Relaxed structures from a DFT study of these cases:
- an O vacancy with added H near the interface of amorphous HfO2 on amorphous InGaZn4O7
- an O vacancy near the interface of amorphous HfO2 on amorphous InGaZn4O7

They can include metastable forms and reference structures, such as a clean host or a free molecule. Learned potentials proposed many of the starting structures, and made any amorphous part.

A periodic cell (Ga11HHf40In11O156Zn44, charge +2, net moment 1 μB), relaxed in r2SCAN:
263
Lattice="11 0 0 0 11 0 0 0 26.5684" pbc="T T T"
O 4.391 8.591 0.127
O 2.955 6.432 0.636
O 10.954 7.098 0.56
In 1.463 2.493 0.851
O 6.767 8.935 0.91
O 9.696 9.469 0.886
Zn 0.121 10.77 1.038
Zn 7.326 7.069 1.095
O 6.149 5.521 1.306
Zn 5.865 1.746 1.434
Zn 2.826 8.336 1.395
O 1.856 9.954 1.376
O 1.276 4.451 1.474
In 7.966 10.473 1.61
O 5.149 10.929 1.558
O 10.83 1.529 2.036
Zn 4.39 5.956 1.966
Zn 3.296 0.008 2.165
Zn 10.136 7.898 2.176
O 7.749 1.382 2.378
O 2.594 1.813 2.484
Zn 5.519 9.065 2.48
O 5.339 3.208 2.558
O 8.882 4.046 2.623
Zn 6.907 4.274 2.613
Ga 9.271 2.285 2.801
O 8.4 7.2 2.775
O 4.172 7.769 2.844
Zn 1.424 5.101 3.233
O 3.398 5.375 3.61
O 7.004 9.875 3.596
Zn 0.957 1.758 3.707
In 3.7 3.165 3.748
O 0.076 6.439 3.676
O 10.197 9.106 3.928
In 9.024 5.621 4.047
O 3.907 10.573 4.058
Zn 5.743 0.164 4.355
O 1.678 3.441 4.487
O 7.065 4.78 4.542
Ga 3.515 7.037 4.541
Zn 8.186 8.625 4.473
O 9.919 1.805 4.558
O 2.11 8.34 4.566
Ga 0.34 7.898 4.783
Zn 10.087 10.858 4.807
O 5.015 2.018 5.028
O 1.175 0.245 5.118
Ga 2.659 10.003 5.206
Zn 6.407 3.258 5.424
O 8.137 7.077 5.656
O 4.923 7.379 5.669
O 9.995 4.877 5.827
Zn 6.364 6.122 5.788
Zn 1.024 4.655 5.922
Zn 9.524 2.989 6.134
O 8.893 10.186 6.195
O 2.325 6.075 6.271
O 5.957 10.755 6.388
Ga 1.095 1.398 6.6
O 0.037 7.849 6.604
Zn 4.59 1.199 6.707
O 7.725 2.293 6.716
Zn 5.306 8.916 6.75
O 5.396 4.615 6.844
Ga 7.677 0.363 6.916
O 3.159 9.415 6.944
O 0.442 3.054 7.066
In 9.387 6.443 7.215
O 2.76 1.074 7.326
Zn 3.719 5.384 7.446
Zn 1.954 7.711 7.525
Zn 10.313 9.496 7.539
O 10.825 0.506 7.651
In 6.441 3.548 8.338
O 7.871 5.18 8.314
O 6.284 8.206 8.346
O 5.099 1.941 8.457
Ga 2.545 10.513 8.472
O 7.656 0.127 8.741
Zn 0.766 4.086 8.787
O 9.316 8.09 8.818
O 1.131 9.302 8.777
O 2.672 4.203 8.889
O 10.527 5.545 8.86
O 3.367 6.986 8.878
Zn 3.271 2.371 9.205
Ga 0.095 1.246 9.297
Zn 5.724 0.449 9.488
Zn 4.616 8.363 9.478
O 4.067 10.26 9.606
In 6.753 6.368 9.664
O 1.887 0.936 9.767
Zn 8.997 4.248 9.804
In 7.633 9.258 9.789
O 10.57 2.927 10.008
O 5.307 4.879 10.015
Ga 10.082 6.864 10.101
O 7.388 3.054 10.241
O 10.121 0.27 10.53
Zn 8.14 1.28 10.518
In 3.285 5.562 10.461
In 0.162 9.447 10.687
O 8.612 6.003 10.932
O 6.096 7.97 10.873
O 4.006 2.22 11.081
O 0.528 7.383 11.087
O 6.769 10.966 11.077
Zn 5.653 3.404 11.365
O 9.033 8.853 11.39
In 3.434 0.128 11.56
Zn 10.604 1.979 11.822
O 1.762 9.903 11.993
O 2.074 4.761 12.066
O 3.819 6.876 12.142
Zn 2.226 8.019 12.164
Zn 2.619 2.842 12.322
O 8.868 1.499 12.452
Zn 8.906 10.457 12.509
H 8.587 4.392 12.634
Zn 8.438 7.334 12.55
Ga 5.258 7.999 12.625
O 4.724 9.755 12.6
Zn 6.219 0.032 12.963
O 1.05 1.808 12.978
O 5.152 4.128 13.137
Zn 0.596 5.649 13.162
O 3.807 0.94 13.51
O 8.27 4.182 13.525
O 6.693 7.148 13.475
Zn 3.488 5.209 13.587
O 9.751 6.612 13.822
O 1.523 7.28 13.77
O 10.329 9.964 13.817
Zn 1.098 10.886 13.803
O 6.516 1.815 13.86
Zn 6.499 5.182 13.911
O 7.535 9.946 13.909
Ga 8.279 2.314 14.037
O 2.921 3.267 14.298
Zn 10.837 8.174 14.4
O 10.925 4.309 14.544
Hf 4.764 2.316 14.72
O 4.624 8.246 14.747
Zn 4.104 10.284 14.654
Hf 1.129 2.738 14.98
O 2.227 9.74 14.978
O 9.466 1.542 15.231
Hf 9.323 5.282 15.406
O 3.15 5.785 15.433
Hf 8.872 10.328 15.394
Hf 2.618 7.733 15.502
O 1.1 0.913 15.643
O 7.299 5.845 15.602
Hf 6.503 7.773 15.646
O 8.481 8.369 16.018
O 4.793 0.753 16.061
O 8.236 3.671 16.084
O 5.067 3.83 16.056
O 0.706 7.679 16.182
O 7.593 0.449 16.488
O 10.458 9.878 16.529
O 1.817 3.393 16.773
O 5.43 6.624 17.026
O 5.933 9.147 17.021
Hf 1.439 10.378 16.967
Hf 3.381 4.688 17.15
O 9.792 6.021 17.181
O 2.94 8.853 17.248
Hf 8.778 2.04 17.261
Hf 6.611 4.677 17.384
Hf 10.242 8.018 17.535
Hf 5.9 0.121 17.67
O 2.068 0.817 18.143
O 10.222 3.503 18.062
O 10.254 0.979 18.23
Hf 4.51 7.977 18.24
O 7.281 2.919 18.303
O 3.018 6.31 18.306
Hf 0.931 2.368 18.525
O 4.903 4.312 18.504
O 7.658 5.793 18.721
O 0.408 9.443 18.673
O 7.592 0.398 18.941
O 8.788 8.703 18.875
O 4.786 9.932 18.975
O 5.154 1.531 19.221
O 2.334 3.872 19.176
Hf 9.524 5.11 19.213
O 0.315 6.913 19.281
Hf 9.415 10.624 19.589
O 5.669 7.466 19.848
Hf 4.207 3.263 20.095
Hf 1.843 5.712 20.103
Hf 7.226 2.017 20.343
Hf 7.693 7.761 20.308
O 8.654 3.658 20.397
Hf 1.117 8.815 20.426
O 0.65 2.032 20.509
Hf 4.386 0.012 20.571
O 2.784 7.591 20.633
O 2.429 10.352 20.597
O 10.958 4.708 20.715
O 9.022 1.158 20.828
O 8.989 6.435 20.913
O 5.91 3.452 21.104
O 10.908 10.377 21.075
O 3.362 1.71 21.189
O 3.562 4.993 21.196
O 8.391 9.543 21.26
O 6.208 0.529 21.419
Hf 10.04 2.764 21.585
Hf 4.715 7.409 21.696
Hf 1.604 0.763 21.868
O 4.726 9.478 21.901
O 10.972 7.989 22.061
O 6.736 8.022 22.17
O 1.413 5.938 22.304
Hf 10.207 5.926 22.487
O 5.764 5.907 22.635
O 7.848 2.54 22.657
Hf 6.596 10.067 22.749
O 10.84 1.169 22.946
O 1.716 3.201 22.925
Hf 9.923 9.88 22.88
Hf 6.547 4.083 22.981
O 1.611 9.718 23.028
Hf 2.928 4.639 23.135
O 10.307 3.969 23.205
O 8.281 5.497 23.426
O 3.588 7.317 23.374
Hf 1.554 7.699 23.477
O 4.623 3.483 23.627
O 8.304 10.896 23.564
O 2.373 0.972 23.807
O 8.863 8.265 23.778
Hf 7.121 7.086 24.097
O 5.738 0.579 24.215
Hf 0.533 2.46 24.508
O 10.959 6.716 24.474
O 6.07 8.891 24.515
Hf 7.752 1.505 24.675
O 2.445 5.676 24.827
O 10.774 9.693 24.78
Hf 4.066 1.878 24.854
Zn 9.142 4.146 24.904
O 7.194 3.581 24.969
Hf 1.849 10.415 25.048
O 9.543 2.092 25.107
O 5.612 6.099 25.241
O 2.138 8.39 25.304
Hf 3.921 7.133 25.468
O 2.403 2.918 25.582
O 10.983 4.099 25.736
Hf 9.855 8.092 25.655
O 3.681 0.025 25.778
O 8.194 6.992 25.908
O 0.811 0.892 26.058
Hf 5.559 10.164 26.076
O 7.276 0.383 26.338
Zn 5.903 4.383 26.255
O 5.135 2.574 26.367
Hf 1.095 5.629 26.403

A periodic cell (Ga11HHf40In11O156Zn44, charge +3), relaxed in r2SCAN:
263
Lattice="11 0 0 0 11 0 0 0 26.5684" pbc="T T T"
O 4.429 8.595 0.086
O 2.975 6.443 0.617
O 10.967 7.117 0.584
In 1.469 2.541 0.839
O 6.788 8.957 0.903
O 9.7 9.488 0.918
Zn 0.108 10.809 1.018
Zn 7.316 7.082 1.087
O 6.138 5.536 1.307
Zn 2.832 8.364 1.309
O 1.87 9.99 1.27
Zn 5.831 1.77 1.467
O 1.304 4.492 1.483
In 7.965 10.504 1.614
O 5.147 10.944 1.555
O 10.809 1.564 2.027
Zn 4.366 5.938 1.958
Zn 3.286 0.028 2.142
Zn 10.11 7.913 2.191
O 7.719 1.413 2.369
Zn 5.528 9.1 2.441
O 2.571 1.829 2.483
O 5.28 3.251 2.571
O 8.844 4.063 2.628
Zn 6.873 4.281 2.615
Ga 9.246 2.304 2.794
O 8.37 7.216 2.787
O 4.183 7.805 2.79
Zn 1.401 5.131 3.252
O 3.37 5.431 3.647
O 6.978 9.899 3.611
Zn 0.927 1.764 3.688
O 0.034 6.434 3.714
In 3.655 3.18 3.771
In 8.973 5.633 4.047
O 10.156 9.104 3.957
O 3.841 10.576 4.059
Zn 5.677 0.114 4.405
O 1.639 3.448 4.508
Ga 3.547 7.143 4.454
Zn 8.139 8.634 4.489
O 9.866 1.808 4.559
O 7.013 4.783 4.552
O 2.074 8.336 4.561
Ga 0.305 7.896 4.81
Zn 10.01 10.86 4.82
O 4.978 2.008 5.032
O 1.1 0.244 5.087
Ga 2.588 10.016 5.21
Zn 6.36 3.252 5.418
O 8.053 7.088 5.676
O 4.854 7.416 5.71
O 9.901 4.862 5.822
Zn 6.283 6.132 5.767
Zn 0.924 4.649 5.944
Zn 9.435 2.978 6.128
O 8.804 10.187 6.209
O 2.157 6.045 6.434
O 5.866 10.727 6.456
Ga 1.006 1.412 6.558
O 10.955 7.877 6.62
Zn 4.525 1.21 6.715
O 7.651 2.278 6.739
O 5.326 4.643 6.839
Zn 5.14 8.905 6.917
Ga 7.592 0.345 6.955
O 3.036 9.416 6.953
O 0.339 3.039 7.078
O 2.678 1.094 7.247
In 9.323 6.439 7.201
Zn 3.633 5.358 7.436
O 10.754 0.487 7.615
Zn 1.862 7.693 7.601
Zn 10.223 9.494 7.558
In 6.366 3.584 8.343
O 7.804 5.197 8.338
O 5.028 1.99 8.448
Ga 2.414 10.577 8.432
O 6.049 8.268 8.615
O 7.591 0.107 8.792
Zn 0.72 4.094 8.78
O 10.519 5.576 8.773
O 9.196 8.066 8.829
O 1.049 9.315 8.827
O 2.624 4.202 8.913
O 3.295 7.05 8.975
Zn 3.207 2.365 9.208
Ga 10.977 1.267 9.252
Zn 5.696 0.486 9.45
O 3.987 10.459 9.462
O 1.77 1.016 9.689
In 6.686 6.392 9.668
Zn 4.381 8.513 9.723
Zn 8.93 4.22 9.83
In 7.605 9.273 9.902
O 10.49 2.946 9.993
O 5.273 4.867 9.984
Ga 10.057 6.841 10.05
O 7.314 3.011 10.233
O 10.056 0.292 10.519
In 3.236 5.568 10.467
Zn 8.068 1.263 10.617
In 0.15 9.441 10.763
O 8.686 5.899 10.929
O 3.928 2.207 11.112
O 0.494 7.311 11.082
O 6.62 10.961 11.145
O 6.611 7.806 11.172
Zn 5.618 3.41 11.36
O 9.119 8.91 11.418
In 3.474 0.104 11.522
O 4.226 9.055 11.671
Zn 10.577 1.925 11.81
O 1.95 4.755 11.997
O 1.692 10.06 12.021
Zn 2.47 2.88 12.206
O 3.967 6.533 12.24
Zn 2.54 8.235 12.256
Zn 8.348 7.3 12.446
O 8.847 1.502 12.512
H 8.63 4.479 12.598
Ga 5.291 7.822 12.64
Zn 8.904 10.465 12.575
Zn 0.554 5.967 12.732
O 1.028 1.794 12.973
Zn 6.285 0.17 13.082
O 5.209 4.011 13.165
O 4.362 0.529 13.411
O 8.327 4.235 13.486
Zn 3.506 5.108 13.573
O 6.713 7.041 13.594
O 9.818 6.61 13.695
O 1.601 7.404 13.651
Zn 1.075 10.886 13.831
O 7.502 9.934 13.94
O 10.323 9.959 13.855
Zn 6.525 5.087 13.982
O 6.657 1.89 14.06
Ga 8.405 2.405 14.155
O 2.994 3.076 14.176
Zn 10.843 8.165 14.357
O 4.676 8.353 14.53
O 10.918 4.218 14.605
Hf 4.853 2.345 14.741
Hf 1.173 2.73 14.979
O 2.259 9.763 14.983
Zn 4.172 10.274 14.956
O 9.552 1.451 15.267
Hf 9.399 5.293 15.322
O 3.158 5.758 15.394
Hf 2.606 7.708 15.442
Hf 8.899 10.301 15.433
Hf 6.562 7.755 15.618
O 1.134 0.908 15.662
O 7.344 5.802 15.664
O 8.341 3.604 15.975
O 5.125 3.839 16.041
O 8.502 8.322 16.002
O 4.784 0.807 16.122
O 0.718 7.596 16.094
O 7.643 0.43 16.535
O 10.492 9.816 16.562
O 1.933 3.373 16.746
O 5.894 9.18 16.932
O 5.413 6.643 16.972
Hf 1.466 10.364 16.978
O 9.804 5.975 17.138
Hf 3.428 4.722 17.161
O 2.991 8.838 17.166
Hf 8.871 2.033 17.25
Hf 6.68 4.686 17.402
Hf 10.311 7.939 17.553
Hf 5.94 0.138 17.691
O 10.288 3.473 18.071
O 2.122 0.783 18.162
O 10.318 0.928 18.234
Hf 4.534 7.988 18.212
O 7.362 2.937 18.27
O 3.038 6.336 18.313
Hf 0.999 2.352 18.521
O 4.96 4.341 18.493
O 7.708 5.826 18.73
O 0.572 9.3 18.664
O 8.861 8.683 18.868
O 7.608 0.393 18.979
O 4.821 9.941 18.973
O 5.207 1.555 19.219
O 2.379 3.886 19.157
Hf 9.604 5.121 19.195
O 0.252 6.736 19.186
Hf 9.414 10.625 19.612
O 5.691 7.465 19.826
Hf 4.254 3.286 20.092
Hf 1.85 5.703 20.112
Hf 7.73 7.731 20.282
Hf 7.275 2.046 20.351
O 8.7 3.671 20.397
O 0.695 2.046 20.498
Hf 1.201 8.893 20.49
Hf 4.448 0.041 20.579
O 10.994 4.692 20.743
O 2.787 7.584 20.654
O 2.488 10.399 20.659
O 9.062 1.178 20.828
O 9.022 6.424 20.923
O 5.954 3.483 21.097
O 10.934 10.405 21.064
O 3.424 1.744 21.191
O 3.572 4.976 21.209
O 8.416 9.544 21.253
O 6.254 0.554 21.43
Hf 10.083 2.787 21.583
Hf 4.755 7.411 21.688
Hf 1.651 0.835 21.897
O 4.79 9.481 21.875
O 0.016 7.976 22.047
O 6.783 8.005 22.149
O 1.439 5.919 22.32
Hf 10.224 5.934 22.502
O 5.786 5.914 22.634
O 7.872 2.554 22.654
Hf 6.67 10.052 22.715
O 1.718 3.137 22.879
Hf 9.995 9.886 22.899
O 10.867 1.175 22.955
Hf 6.569 4.092 22.99
O 1.565 9.717 23.043
Hf 2.921 4.59 23.135
O 10.335 3.976 23.226
O 8.306 5.497 23.441
O 3.63 7.374 23.373
Hf 1.59 7.684 23.482
O 4.64 3.483 23.622
O 8.355 10.9 23.553
O 2.421 0.951 23.825
O 8.918 8.262 23.77
Hf 7.16 7.097 24.093
O 5.769 0.599 24.221
Hf 0.534 2.467 24.519
O 10.99 6.726 24.498
O 6.134 8.913 24.491
Hf 7.777 1.502 24.661
O 2.466 5.691 24.8
O 10.779 9.733 24.831
Hf 4.098 1.879 24.862
Zn 9.156 4.149 24.919
O 7.209 3.576 24.974
O 9.562 2.103 25.122
Hf 1.87 10.418 25.086
O 5.653 6.103 25.233
O 2.15 8.386 25.313
Hf 3.959 7.126 25.444
O 2.419 2.95 25.548
Hf 9.878 8.11 25.672
O 3.713 0.035 25.788
O 0.004 4.111 25.76
O 8.212 7.018 25.915
Hf 5.595 10.178 26.048
O 0.835 0.928 26.064
O 7.308 0.383 26.326
Zn 5.923 4.387 26.253
O 5.136 2.592 26.39
Hf 1.111 5.661 26.393

A periodic cell (Ga11HHf40In11O156Zn44, net moment 1 μB), relaxed in r2SCAN:
263
Lattice="11 0 0 0 11 0 0 0 26.5684" pbc="T T T"
O 4.39 8.607 0.126
O 10.947 7.106 0.547
O 2.957 6.459 0.648
In 1.473 2.502 0.861
O 6.768 8.962 0.917
O 9.713 9.484 0.871
Zn 7.338 7.101 1.115
Zn 0.145 10.78 1.057
O 6.172 5.542 1.31
Zn 5.887 1.79 1.449
Zn 2.865 8.357 1.446
O 1.872 9.963 1.415
O 1.284 4.469 1.473
O 5.166 10.97 1.526
In 7.987 10.502 1.592
O 10.851 1.561 2.026
Zn 4.42 5.992 1.973
Zn 3.319 0.043 2.161
Zn 10.159 7.91 2.182
O 7.788 1.437 2.305
O 2.617 1.841 2.49
Zn 5.538 9.125 2.514
O 5.378 3.247 2.581
O 8.896 4.116 2.672
Zn 6.919 4.355 2.691
Ga 9.29 2.35 2.779
O 8.414 7.243 2.785
O 4.229 7.789 2.864
Zn 1.45 5.16 3.225
O 3.433 5.408 3.606
O 7.042 9.945 3.583
Zn 0.971 1.821 3.729
O 0.097 6.497 3.653
In 3.721 3.204 3.756
O 10.248 9.16 3.909
O 3.973 10.559 4.016
In 9.038 5.695 4.126
Zn 5.775 0.223 4.382
O 1.695 3.514 4.444
O 9.944 1.863 4.519
Zn 8.202 8.673 4.46
O 7.085 4.865 4.617
Ga 3.603 7.034 4.596
O 2.174 8.341 4.561
Zn 10.126 10.923 4.729
Ga 0.388 7.943 4.775
O 5.019 2.043 5.036
O 1.249 0.28 5.108
Ga 2.72 10.013 5.179
Zn 6.365 3.342 5.464
O 8.261 7.18 5.681
O 5.035 7.373 5.699
Zn 1.042 4.677 5.92
O 10.044 4.951 5.88
Zn 9.553 3.054 6.108
Zn 6.514 6.134 6.075
O 8.898 10.358 6.123
O 2.373 6.083 6.266
O 5.991 10.82 6.385
O 0.085 7.923 6.589
Ga 1.167 1.334 6.658
O 7.761 2.393 6.732
Zn 5.351 8.963 6.739
Zn 4.659 1.284 6.769
Ga 7.68 0.473 6.927
O 5.359 4.509 6.873
O 3.251 9.456 6.903
O 0.448 2.983 6.951
In 9.463 6.556 7.336
O 2.839 1.104 7.414
Zn 10.199 9.549 7.403
Zn 3.711 5.296 7.47
Zn 1.992 7.662 7.544
O 0.084 0.301 7.748
O 7.658 5.493 8.006
O 6.337 8.316 8.345
In 6.594 3.616 8.385
O 5.218 1.996 8.512
Ga 2.638 10.436 8.487
O 7.687 0.229 8.746
Zn 0.67 3.891 8.712
O 10.676 5.55 8.789
O 9.417 8.358 8.794
O 2.618 4.14 8.884
O 3.481 6.892 8.854
O 1.44 9.055 8.888
Zn 3.313 2.341 9.194
Zn 4.629 8.35 9.444
Ga 0.23 0.943 9.476
Zn 5.753 0.488 9.582
In 6.708 6.432 9.593
O 4.183 10.239 9.605
O 2.031 0.765 9.849
In 7.703 9.306 9.801
O 10.726 2.644 9.895
O 5.332 4.875 10.048
Zn 8.243 1.297 10.425
O 7.345 3.06 10.385
In 3.278 5.5 10.446
In 10.946 8.921 10.373
O 10.089 10.901 10.424
Ga 10.231 5.891 10.499
O 8.414 6.059 10.938
O 6.055 7.975 10.86
O 4.012 2.132 11.061
O 6.893 10.955 11.105
O 0.464 7.031 11.225
Zn 5.538 3.337 11.349
In 3.327 0.001 11.533
O 8.949 8.85 11.515
Zn 8.315 4.204 11.592
H 10.336 4.496 11.608
Zn 10.692 2.578 11.816
O 1.572 9.79 11.931
O 2.15 4.643 12.076
O 3.724 6.851 12.133
Zn 2.13 7.987 12.196
O 9.037 1.613 12.32
Zn 9.382 10.62 12.269
Zn 2.682 2.71 12.375
Zn 8.312 7.388 12.576
Ga 5.18 7.945 12.569
O 4.698 9.729 12.588
O 0.988 1.835 12.969
Zn 6.365 10.786 12.956
Zn 0.595 5.584 13.085
O 5.127 4.029 13.158
O 6.563 7.038 13.428
O 3.695 0.93 13.474
O 8.2 4.114 13.506
Zn 3.47 5.145 13.596
Zn 1.058 10.866 13.71
O 6.523 1.637 13.793
O 9.644 6.634 13.82
O 1.441 7.213 13.814
Ga 8.251 2.288 13.914
O 10.214 9.986 13.889
Zn 6.475 5.093 13.958
O 7.175 9.602 14.286
O 2.924 3.222 14.356
Zn 10.764 8.149 14.365
O 10.922 4.285 14.507
Zn 4.084 10.272 14.613
Hf 4.778 2.249 14.672
O 4.535 8.225 14.744
O 2.195 9.74 14.914
Hf 1.116 2.712 14.979
O 9.346 1.538 15.19
Hf 9.281 5.256 15.324
O 3.098 5.761 15.432
Hf 8.758 10.323 15.386
Hf 2.614 7.731 15.469
Hf 6.521 7.854 15.536
O 0.993 0.872 15.595
O 7.282 5.891 15.585
O 4.763 0.711 16.028
O 5.084 3.78 16.029
O 8.502 8.326 16.084
O 8.2 3.735 16.177
O 0.669 7.955 16.186
O 7.535 0.481 16.519
O 10.257 9.998 16.646
O 1.814 3.343 16.786
Hf 1.321 10.294 16.878
O 5.397 6.593 17.003
O 5.906 9.123 17.019
Hf 3.381 4.651 17.124
O 9.834 6.014 17.078
Hf 8.734 2.065 17.238
O 2.926 8.817 17.22
Hf 6.607 4.719 17.362
Hf 10.127 8.015 17.49
Hf 5.854 0.096 17.663
O 10.245 3.52 18.045
O 1.961 0.723 18.083
Hf 4.499 7.947 18.199
O 10.178 1.037 18.292
O 7.252 2.899 18.322
O 2.98 6.26 18.3
Hf 0.911 2.32 18.513
O 4.896 4.295 18.492
O 7.703 5.816 18.701
O 0.355 9.385 18.667
O 8.75 8.683 18.904
O 7.527 0.341 18.978
O 4.76 9.899 18.981
O 5.102 1.511 19.203
O 2.323 3.827 19.189
Hf 9.576 5.119 19.173
O 0.242 6.804 19.255
Hf 9.372 10.615 19.571
O 5.645 7.426 19.836
Hf 4.194 3.252 20.082
Hf 1.829 5.687 20.076
Hf 7.218 2.011 20.325
Hf 7.67 7.715 20.305
O 8.66 3.648 20.375
Hf 1.095 8.818 20.405
O 0.641 2.015 20.514
O 2.748 7.578 20.613
O 2.406 10.344 20.579
Hf 4.369 10.996 20.563
O 10.953 4.678 20.729
O 8.993 1.135 20.845
O 8.973 6.408 20.93
O 5.899 3.438 21.103
O 10.885 10.371 21.063
O 3.345 1.696 21.187
O 3.557 4.998 21.185
O 8.36 9.527 21.275
O 6.178 0.529 21.423
Hf 10.021 2.755 21.57
Hf 4.692 7.391 21.676
Hf 1.591 0.751 21.86
O 4.708 9.459 21.893
O 10.957 7.991 22.047
O 6.709 8.002 22.164
O 1.4 5.94 22.305
Hf 10.208 5.906 22.474
O 5.744 5.893 22.63
O 7.845 2.546 22.658
Hf 6.589 10.054 22.729
O 1.721 3.23 22.946
Hf 9.895 9.879 22.858
O 10.838 1.163 22.951
Hf 6.537 4.077 22.978
O 1.625 9.723 23.01
Hf 2.935 4.666 23.133
O 10.295 3.955 23.2
O 8.269 5.495 23.439
O 3.567 7.291 23.361
Hf 1.535 7.708 23.463
O 4.615 3.486 23.628
O 8.287 10.9 23.552
O 2.368 0.986 23.798
O 8.838 8.275 23.779
Hf 7.107 7.086 24.1
O 5.727 0.595 24.221
Hf 0.531 2.466 24.504
O 10.948 6.725 24.464
O 6.058 8.897 24.506
Hf 7.749 1.509 24.663
O 10.776 9.683 24.748
O 2.445 5.673 24.844
Hf 4.063 1.887 24.86
Zn 9.134 4.149 24.898
O 7.181 3.581 24.971
Hf 1.844 10.425 25.028
O 9.538 2.099 25.106
O 5.597 6.108 25.243
O 2.138 8.401 25.286
Hf 3.906 7.149 25.472
O 2.395 2.915 25.593
Hf 9.847 8.101 25.648
O 10.977 4.111 25.732
O 3.671 0.029 25.769
O 8.182 7.007 25.91
O 0.809 0.886 26.051
Hf 5.559 10.178 26.075
O 7.294 0.372 26.309
Zn 5.911 4.397 26.272
O 5.122 2.592 26.378
Hf 1.093 5.636 26.409
